Relaxed surfaces of Y3Ni4P4 (Immm)

Miller indices refer to the conventional cell with roughly a = 3.9 Å, b = 3.9 Å, c = 22.9 Å. A slab's termination, or an adsorbate's site, needn't be the most stable one. Unless it was free, the lattice is the bulk crystal's, which may come from another functional.

A (017) slab with H added as an adsorbate (1 H, 24 Ni, 24 P and 18 Y atoms), relaxed in r2SCAN with the first 34 atoms held:
67
Lattice="7.6952 0 0 1.9238 17.7172 0 0 0 21.5068" pbc="T T F"
P 1.924 8.283 6.562
P 5.771 8.283 6.562
Ni 3.848 8.979 6.684
Ni 7.695 8.979 6.684
Ni 1.924 14.336 6.663
Ni 5.771 14.336 6.663
P 1.924 16.567 6.718
P 5.771 16.567 6.718
P 1.924 3.887 6.811
P 5.771 3.887 6.811
Y 1.924 11.16 6.797
Y 5.771 11.16 6.797
Y 1.924 0.926 7.103
Y 5.771 0.926 7.103
P 3.848 13.325 7.121
P 7.695 13.325 7.121
Y 3.848 6.047 7.186
Y 7.695 6.047 7.186
Ni 3.848 3.116 7.51
Ni 7.695 3.116 7.51
Ni 3.848 15.703 7.552
Ni 7.695 15.703 7.552
Ni 3.848 11.826 8.81
Ni 7.695 11.826 8.81
Ni 1.924 17.013 8.922
Ni 5.771 17.013 8.922
P 3.848 1.611 9.141
P 7.695 1.611 9.141
Y 1.924 14.038 9.335
Y 5.771 14.038 9.335
P 1.924 6.739 9.367
P 5.771 6.739 9.367
Y 3.848 8.935 9.503
Y 7.695 8.935 9.503
Y 1.914 3.833 9.669
Y 5.781 3.833 9.669
P 1.928 11.141 9.651
P 5.767 11.141 9.651
P 3.848 16.268 9.857
P 7.695 16.265 9.859
Ni 1.925 0.856 10.08
Ni 5.771 0.857 10.08
Ni 3.848 6.019 10.152
Ni 7.695 6.054 10.19
Ni 3.847 2.19 11.452
Ni 7.695 2.19 11.457
Ni 3.848 14.786 11.493
Ni 7.695 14.786 11.5
P 3.847 4.541 11.844
Y 3.848 11.871 11.828
Y 7.696 11.888 11.824
P 7.695 4.569 11.881
Y 1.924 16.971 11.897
Y 5.771 16.972 11.899
Y 1.956 6.741 12.226
Y 5.74 6.741 12.226
Ni 7.695 8.92 12.184
P 1.92 9.706 12.169
P 5.775 9.706 12.168
P 1.926 14.024 12.201
P 5.769 14.025 12.202
P 1.922 1.326 12.28
P 5.772 1.326 12.281
Ni 1.921 3.557 12.346
Ni 5.774 3.557 12.346
Ni 3.847 8.893 12.366
H 3.848 7.577 13.252

A (017) slab with H added as an adsorbate (1 H, 24 Ni, 24 P and 18 Y atoms), relaxed in r2SCAN with the first 34 atoms held:
67
Lattice="7.6952 0 0 1.9238 17.7172 0 0 0 21.5068" pbc="T T F"
P 1.924 8.283 6.562
P 5.771 8.283 6.562
Ni 3.848 8.979 6.684
Ni 7.695 8.979 6.684
Ni 1.924 14.336 6.663
Ni 5.771 14.336 6.663
P 1.924 16.567 6.718
P 5.771 16.567 6.718
P 1.924 3.887 6.811
P 5.771 3.887 6.811
Y 1.924 11.16 6.797
Y 5.771 11.16 6.797
Y 1.924 0.926 7.103
Y 5.771 0.926 7.103
P 3.848 13.325 7.121
P 7.695 13.325 7.121
Y 3.848 6.047 7.186
Y 7.695 6.047 7.186
Ni 3.848 3.116 7.51
Ni 7.695 3.116 7.51
Ni 3.848 15.703 7.552
Ni 7.695 15.703 7.552
Ni 3.848 11.826 8.81
Ni 7.695 11.826 8.81
Ni 1.924 17.013 8.922
Ni 5.771 17.013 8.922
P 3.848 1.611 9.141
P 7.695 1.611 9.141
Y 1.924 14.038 9.335
Y 5.771 14.038 9.335
P 1.924 6.739 9.367
P 5.771 6.739 9.367
Y 3.848 8.935 9.503
Y 7.695 8.935 9.503
P 1.925 11.121 9.619
P 5.77 11.12 9.635
Y 1.923 3.827 9.672
Y 5.772 3.835 9.671
P 3.847 16.242 9.83
P 7.695 16.268 9.882
Ni 1.924 0.803 10.067
Ni 5.771 0.845 10.069
Ni 3.849 6.045 10.189
Ni 7.694 6.049 10.196
Ni 3.855 2.195 11.456
Ni 7.687 2.197 11.457
Ni 7.697 14.773 11.506
Ni 3.844 14.849 11.644
Y 7.669 11.824 11.818
Y 3.868 11.875 11.8
P 3.847 4.559 11.884
P 7.696 4.556 11.885
Y 1.939 16.955 11.93
Y 5.753 16.956 11.931
P 1.922 1.364 12.231
Y 1.926 6.73 12.184
Y 5.772 6.698 12.221
P 1.923 9.663 12.193
P 1.894 13.919 12.155
P 5.801 13.94 12.163
P 5.771 1.317 12.275
Ni 1.925 3.572 12.348
Ni 5.77 3.553 12.35
Ni 3.841 8.923 12.324
Ni 7.706 8.894 12.313
P 5.778 9.529 12.645
H 3.843 16.04 12.693

A (017) slab with NH2 added as an adsorbate (2 H, 1 N, 24 Ni, 24 P and 18 Y atoms), relaxed in r2SCAN with the first 34 atoms held:
69
Lattice="7.6952 0 0 1.9238 17.7172 0 0 0 21.5068" pbc="T T F"
P 1.924 8.283 6.562
P 5.771 8.283 6.562
Ni 3.848 8.979 6.684
Ni 7.695 8.979 6.684
Ni 1.924 14.336 6.663
Ni 5.771 14.336 6.663
P 1.924 16.567 6.718
P 5.771 16.567 6.718
P 1.924 3.887 6.811
P 5.771 3.887 6.811
Y 1.924 11.16 6.797
Y 5.771 11.16 6.797
Y 1.924 0.926 7.103
Y 5.771 0.926 7.103
P 3.848 13.325 7.121
P 7.695 13.325 7.121
Y 3.848 6.047 7.186
Y 7.695 6.047 7.186
Ni 3.848 3.116 7.51
Ni 7.695 3.116 7.51
Ni 3.848 15.703 7.552
Ni 7.695 15.703 7.552
Ni 3.848 11.826 8.81
Ni 7.695 11.826 8.81
Ni 1.924 17.013 8.922
Ni 5.771 17.013 8.922
P 3.848 1.611 9.141
P 7.695 1.611 9.141
Y 1.924 14.038 9.335
Y 5.771 14.038 9.335
P 1.924 6.739 9.367
P 5.771 6.739 9.367
Y 3.848 8.935 9.503
Y 7.695 8.935 9.503
P 1.931 11.141 9.646
P 5.763 11.139 9.646
Y 1.911 3.83 9.664
Y 5.785 3.83 9.664
P 3.848 16.268 9.858
P 7.694 16.264 9.859
Ni 1.925 0.855 10.079
Ni 5.771 0.855 10.079
Ni 3.847 6.039 10.173
Ni 7.696 6.038 10.17
Ni 3.848 2.186 11.443
Ni 7.696 2.199 11.464
Ni 3.848 14.787 11.494
Ni 7.695 14.788 11.5
P 3.849 4.506 11.784
Y 3.842 11.869 11.824
Y 7.702 11.897 11.817
P 7.697 4.576 11.87
Y 1.924 16.974 11.895
Y 5.771 16.973 11.898
P 5.778 9.723 12.129
Ni 7.694 8.946 12.234
P 1.915 9.723 12.216
P 1.926 14.028 12.202
P 5.768 14.023 12.201
P 1.92 1.329 12.28
P 5.775 1.329 12.28
Ni 1.925 3.565 12.349
Ni 5.772 3.565 12.349
Y 1.943 6.782 12.261
Y 5.759 6.781 12.253
Ni 3.85 8.894 12.337
N 3.854 7.261 13.696
H 3.868 6.256 13.908
H 3.848 7.738 14.592

A (017) slab with NH2 added as an adsorbate (2 H, 1 N, 24 Ni, 24 P and 18 Y atoms), relaxed in r2SCAN with the first 34 atoms held:
69
Lattice="7.6952 0 0 1.9238 17.7172 0 0 0 21.5068" pbc="T T F"
P 1.924 8.283 6.562
P 5.771 8.283 6.562
Ni 3.848 8.979 6.684
Ni 7.695 8.979 6.684
Ni 1.924 14.336 6.663
Ni 5.771 14.336 6.663
P 1.924 16.567 6.718
P 5.771 16.567 6.718
P 1.924 3.887 6.811
P 5.771 3.887 6.811
Y 1.924 11.16 6.797
Y 5.771 11.16 6.797
Y 1.924 0.926 7.103
Y 5.771 0.926 7.103
P 3.848 13.325 7.121
P 7.695 13.325 7.121
Y 3.848 6.047 7.186
Y 7.695 6.047 7.186
Ni 3.848 3.116 7.51
Ni 7.695 3.116 7.51
Ni 3.848 15.703 7.552
Ni 7.695 15.703 7.552
Ni 3.848 11.826 8.81
Ni 7.695 11.826 8.81
Ni 1.924 17.013 8.922
Ni 5.771 17.013 8.922
P 3.848 1.611 9.141
P 7.695 1.611 9.141
Y 1.924 14.038 9.335
Y 5.771 14.038 9.335
P 1.924 6.739 9.367
P 5.771 6.739 9.367
Y 3.848 8.935 9.503
Y 7.695 8.935 9.503
P 1.931 11.136 9.635
P 5.764 11.136 9.635
Y 1.905 3.832 9.66
Y 5.791 3.832 9.66
P 3.848 16.266 9.859
P 7.695 16.263 9.858
Ni 1.924 0.854 10.078
Ni 5.772 0.852 10.079
Ni 3.848 6.029 10.16
Ni 7.695 6.053 10.191
Ni 3.848 2.172 11.436
Ni 7.695 2.187 11.459
Ni 3.847 14.782 11.495
Ni 7.695 14.78 11.498
P 3.848 4.476 11.753
Y 3.847 11.875 11.812
Y 7.697 11.872 11.822
P 7.695 4.573 11.867
Y 1.925 16.964 11.897
Y 5.771 16.962 11.901
P 1.924 14.019 12.199
P 5.771 14.018 12.199
P 1.921 1.316 12.28
P 5.774 1.315 12.28
Ni 1.921 3.548 12.341
Ni 5.774 3.548 12.34
Y 2.008 6.752 12.311
Y 5.687 6.752 12.31
Ni 7.696 8.875 12.292
Ni 3.85 9.062 12.277
P 1.878 9.697 12.297
P 5.82 9.7 12.286
N 3.847 6.977 13.822
H 3.848 6.098 14.345
H 3.844 7.712 14.524

A (001) slab (8 Ni, 8 P and 6 Y atoms), relaxed in r2SCAN:
22
Lattice="3.8476 0 0 0 7.7659 0 0 0 26.6668" pbc="T T F"
Y 0 -0.001 7.9
P 1.924 1.812 8.826
P 1.924 5.971 8.8
Ni 0 1.969 9.851
Ni 0 5.806 9.863
Y 1.924 3.904 10.933
Y 1.924 7.752 11.068
P 0 1.981 12.063
P 0 5.786 12.09
Ni 0 0.025 13.323
Ni 1.924 1.964 13.286
Ni 1.924 5.799 13.344
Ni 0 3.861 13.381
P 1.924 0.038 14.577
P 1.924 3.843 14.603
Y 0 5.838 15.599
Y 0 1.92 15.734
Ni 1.924 0.019 16.804
Ni 1.924 3.856 16.816
P 0 4.013 17.841
P 0 7.62 17.866
Y 1.924 5.825 18.766

A (001) slab with H added as an adsorbate (1 H, 16 Ni, 16 P and 12 Y atoms), relaxed in r2SCAN with the first 30 atoms held:
45
Lattice="7.6952 0 0 0 7.7659 0 0 0 26.6668" pbc="T T F"
Y 0 -0.001 6.65
Y 3.848 -0.001 6.65
P 1.924 1.812 7.576
P 5.771 1.812 7.576
P 1.924 5.971 7.55
P 5.771 5.971 7.55
Ni 0 1.969 8.601
Ni 3.848 1.969 8.601
Ni 0 5.806 8.613
Ni 3.848 5.806 8.613
Y 1.924 3.904 9.683
Y 5.771 3.904 9.683
Y 1.924 7.752 9.818
Y 5.771 7.752 9.818
P 0 1.981 10.813
P 3.848 1.981 10.813
P 0 5.786 10.84
P 3.848 5.786 10.84
Ni 1.924 1.964 12.036
Ni 5.771 1.964 12.036
Ni 0 0.025 12.073
Ni 3.848 0.025 12.073
Ni 0 3.861 12.131
Ni 3.848 3.861 12.131
Ni 1.924 5.799 12.094
Ni 5.771 5.799 12.094
P 1.924 0.038 13.327
P 5.771 0.038 13.327
P 1.924 3.843 13.353
P 5.771 3.843 13.353
Y 0.012 5.838 14.355
Y 3.833 5.839 14.356
Y 3.853 1.926 14.459
Y 7.688 1.926 14.459
Ni 5.77 0.032 15.556
Ni 1.922 0.169 15.603
H 1.923 1.939 15.633
Ni 1.923 3.705 15.617
Ni 5.77 3.84 15.571
P 3.867 4.057 16.593
P 7.673 4.055 16.594
P 3.866 7.589 16.612
P 7.674 7.59 16.612
Y 1.923 5.829 17.481
Y 5.77 5.832 17.551

A (001) slab with H added as an adsorbate (1 H, 16 Ni, 16 P and 12 Y atoms), relaxed in r2SCAN with the first 30 atoms held:
45
Lattice="7.6952 0 0 0 7.7659 0 0 0 26.6668" pbc="T T F"
Y 0 -0.001 6.65
Y 3.848 -0.001 6.65
P 1.924 1.812 7.576
P 5.771 1.812 7.576
P 1.924 5.971 7.55
P 5.771 5.971 7.55
Ni 0 1.969 8.601
Ni 3.848 1.969 8.601
Ni 0 5.806 8.613
Ni 3.848 5.806 8.613
Y 1.924 3.904 9.683
Y 5.771 3.904 9.683
Y 1.924 7.752 9.818
Y 5.771 7.752 9.818
P 0 1.981 10.813
P 3.848 1.981 10.813
P 0 5.786 10.84
P 3.848 5.786 10.84
Ni 1.924 1.964 12.036
Ni 5.771 1.964 12.036
Ni 0 0.025 12.073
Ni 3.848 0.025 12.073
Ni 0 3.861 12.131
Ni 3.848 3.861 12.131
Ni 1.924 5.799 12.094
Ni 5.771 5.799 12.094
P 1.924 0.038 13.327
P 5.771 0.038 13.327
P 1.924 3.843 13.353
P 5.771 3.843 13.353
Y 0 5.834 14.334
Y 0 1.923 14.446
Y 3.848 5.838 14.356
Y 3.848 1.925 14.506
Ni 1.948 0.007 15.559
Ni 5.748 0.008 15.559
Ni 1.947 3.868 15.572
Ni 5.748 3.868 15.572
P 0 3.976 16.489
P 0 7.668 16.504
P 3.848 4.078 16.611
P 3.848 7.555 16.63
Y 1.753 5.831 17.653
Y 5.943 5.831 17.653
H 0 5.813 19.025

A (001) slab with NH2 added as an adsorbate (2 H, 1 N, 16 Ni, 16 P and 12 Y atoms), relaxed in r2SCAN with the first 30 atoms held:
47
Lattice="7.6952 0 0 0 7.7659 0 0 0 26.6668" pbc="T T F"
Y 0 -0.001 6.65
Y 3.848 -0.001 6.65
P 1.924 1.812 7.576
P 5.771 1.812 7.576
P 1.924 5.971 7.55
P 5.771 5.971 7.55
Ni 0 1.969 8.601
Ni 3.848 1.969 8.601
Ni 0 5.806 8.613
Ni 3.848 5.806 8.613
Y 1.924 3.904 9.683
Y 5.771 3.904 9.683
Y 1.924 7.752 9.818
Y 5.771 7.752 9.818
P 0 1.981 10.813
P 3.848 1.981 10.813
P 0 5.786 10.84
P 3.848 5.786 10.84
Ni 1.924 1.964 12.036
Ni 5.771 1.964 12.036
Ni 0 0.025 12.073
Ni 3.848 0.025 12.073
Ni 0 3.861 12.131
Ni 3.848 3.861 12.131
Ni 1.924 5.799 12.094
Ni 5.771 5.799 12.094
P 1.924 0.038 13.327
P 5.771 0.038 13.327
P 1.924 3.843 13.353
P 5.771 3.843 13.353
Y 0 5.835 14.333
Y 0 1.923 14.447
Y 3.848 5.838 14.359
Y 3.848 1.925 14.511
Ni 1.949 0.011 15.558
Ni 5.746 0.011 15.558
Ni 1.949 3.864 15.571
Ni 5.747 3.864 15.571
P 0.001 3.971 16.492
P 0 7.672 16.508
P 3.848 4.077 16.615
P 3.848 7.557 16.634
Y 1.749 5.831 17.665
Y 5.948 5.829 17.665
N 0.001 5.805 19.335
H 0.003 4.988 19.944
H 7.694 6.605 19.966
